Relaxed structures: LaPbSbO6

One point defect at a time was put into LaPbSbO6: O vacancy; H interstitial; Cu interstitial. The perfect cell has 27 atoms. Its lattice was held, and the atoms relaxed.

A neutral O vacancy in LaPbSbO6 (P312), 27-atom cell, relaxed in r2SCAN:
26
Lattice="5.4701 0 5.1803 -2.735 4.7372 5.1803 -2.735 -4.7372 5.1803" pbc="T T T"
Pb 0.253 -0.013 0.423
O -1.571 -3.143 3.951
O 0.944 -1.526 3.967
O 1.16 1.428 3.958
O -1.843 0.167 4.092
O 3.857 0.225 4.15
Pb -0.015 0.122 5.227
O -0.722 -1.703 6.222
O 1.84 0.198 6.299
O -1.111 1.626 6.324
La -2.88 -1.598 7.811
La 2.662 -1.62 7.788
La 0.379 3.197 7.986
O 0.699 -1.698 9.199
O -1.913 0.188 9.203
O 1.055 1.354 9.185
O 3.326 2.988 9.174
Sb -2.659 1.784 10.082
Sb 0.058 -3.207 10.327
Pb -0.057 -0.051 10.359
Sb 2.69 1.562 10.381
O -0.85 -1.738 11.396
O 1.736 2.91 11.444
O 1.802 0.128 11.47
O -1.301 1.358 11.481
O 1.556 -3.124 11.577

A neutral O vacancy in LaPbSbO6 (P312), 27-atom cell, relaxed in PBEsol:
26
Lattice="5.4678 0 5.1502 -2.7339 4.7353 5.1502 -2.7339 -4.7353 5.1502" pbc="T T T"
Pb 0.255 -0.007 0.39
O -1.585 -3.123 3.909
O 0.944 -1.527 3.933
O 1.153 1.428 3.913
O -1.848 0.16 4.06
O 3.85 0.205 4.103
Pb -0.014 0.119 5.195
O -0.736 -1.701 6.209
O 1.843 0.19 6.274
O -1.097 1.63 6.31
La 2.665 -1.606 7.739
La -2.869 -1.605 7.761
La 0.353 3.178 7.931
O 0.705 -1.69 9.129
O 1.05 1.365 9.127
O 3.353 2.987 9.113
O -1.929 0.167 9.156
Sb -2.668 1.78 10.031
Sb 0.06 -3.208 10.258
Pb -0.058 -0.049 10.31
Sb 2.694 1.566 10.33
O -0.857 -1.742 11.346
O 1.805 0.123 11.425
O -1.288 1.375 11.43
O 1.742 2.922 11.398
O 1.567 -3.121 11.513

A neutral H interstitial in LaPbSbO6 (P312), 27-atom cell, spin-polarized, relaxed in r2SCAN:
28
Lattice="5.4701 0 5.1803 -2.735 4.7372 5.1803 -2.735 -4.7372 5.1803" pbc="T T T"
O -1.486 -3.208 3.861
O 3.421 0.134 4.126
O 0.976 1.462 4.127
O -2.015 2.886 4.113
O 0.807 -1.711 4.198
O -1.946 0.085 4.195
Pb -0.09 -0.05 5.25
Sb 2.637 1.554 5.233
Pb 5.387 -0.069 5.278
Sb -2.797 1.524 5.308
O -0.854 -1.785 6.321
O 1.689 0.252 6.426
O -1.16 1.424 6.427
La 2.586 -1.442 7.783
La -0.029 3.108 7.847
La -2.804 -1.704 7.858
H -3.859 1.131 8.218
O 0.68 -1.736 9.282
O -1.849 0.181 9.284
O 1.063 1.393 9.317
Pb -0.029 -0.051 10.459
Sb -2.683 1.536 10.465
O -0.856 -1.704 11.527
O 1.477 -3.217 11.609
O -3.57 0.174 11.553
O -1.07 1.477 11.604
O 1.87 2.927 11.63
O 1.773 0.167 11.684

A neutral H interstitial in LaPbSbO6 (P312), 27-atom cell, spin-polarized, relaxed in PBEsol:
28
Lattice="5.4678 0 5.1502 -2.7339 4.7353 5.1502 -2.7339 -4.7353 5.1502" pbc="T T T"
O 0.798 -1.707 4.143
O 3.431 0.136 4.082
O 0.976 1.465 4.091
O -1.999 2.892 4.079
O -1.96 0.077 4.175
Pb 5.392 -0.06 5.242
Pb -0.089 -0.05 5.225
Sb 2.643 1.555 5.206
Sb -2.793 1.536 5.288
O -0.876 -1.79 6.283
O 1.702 0.237 6.402
O -1.146 1.437 6.411
La 2.597 -1.451 7.744
La -2.796 -1.703 7.818
La -0.029 3.115 7.805
H -3.899 1.064 8.113
O -4.239 1.497 8.958
O 0.693 -1.723 9.221
O -1.845 0.164 9.213
O 1.058 1.41 9.262
Pb -0.027 -0.045 10.408
Sb -2.689 1.53 10.387
O 1.498 -3.205 11.55
O -0.857 -1.703 11.484
O -3.568 0.163 11.497
O -1.072 1.495 11.542
O 1.864 2.946 11.581
O 1.766 0.19 11.672

A neutral Cu interstitial in LaPbSbO6 (P312), 27-atom cell, relaxed in r2SCAN:
28
Lattice="5.4701 0 5.1803 -2.735 4.7372 5.1803 -2.735 -4.7372 5.1803" pbc="T T T"
O -1.632 -3.303 3.925
O 0.693 -1.683 3.965
O 3.392 0.247 4.018
O -2.062 2.96 4.009
O -1.95 0.138 4.093
O 1.03 1.668 4.176
Pb -0.077 -0.048 5.255
Sb 2.704 1.605 5.33
O -0.841 -1.896 6.348
O 1.778 0.266 6.442
O -1.219 1.498 6.357
Cu -0.898 -3.659 7.773
La 2.709 -1.576 7.773
La -2.94 -1.467 7.77
La -0.021 2.952 7.776
O -1.803 0.211 9.118
O 1.045 1.435 9.214
O 0.75 -1.725 9.315
Sb -2.744 1.566 10.217
Pb 2.64 4.722 10.292
Pb -0.058 -0.015 10.363
Sb 2.663 1.556 10.363
O -3.526 0.085 11.371
O -1.135 1.539 11.411
O 1.749 0.215 11.513
O 1.864 3.006 11.454
O 1.608 -3.269 11.582
O -0.734 -1.64 11.609

A neutral Cu interstitial in LaPbSbO6 (P312), 27-atom cell, relaxed in PBEsol:
28
Lattice="5.4678 0 5.1502 -2.7339 4.7353 5.1502 -2.7339 -4.7353 5.1502" pbc="T T T"
O -1.647 -3.285 3.885
O 0.696 -1.676 3.922
O 3.374 0.256 3.963
O -2.047 2.956 3.971
O -1.959 0.121 4.06
O 1.021 1.662 4.141
Pb -0.081 -0.049 5.231
Sb 2.698 1.605 5.316
O -0.841 -1.914 6.343
O -1.213 1.511 6.335
O 1.784 0.243 6.421
Cu -0.799 -3.6 7.728
La 2.703 -1.578 7.728
La -2.926 -1.49 7.725
La -0.035 2.974 7.731
O -1.807 0.193 9.045
O 1.034 1.444 9.143
O 0.749 -1.727 9.25
Sb -2.745 1.561 10.14
Pb 2.636 4.717 10.225
Pb -0.057 -0.015 10.303
Sb 2.659 1.553 10.303
O -3.534 0.08 11.315
O -1.137 1.54 11.357
O 1.844 3.006 11.396
O 1.615 -3.268 11.534
O 1.752 0.2 11.464
O -0.752 -1.635 11.561
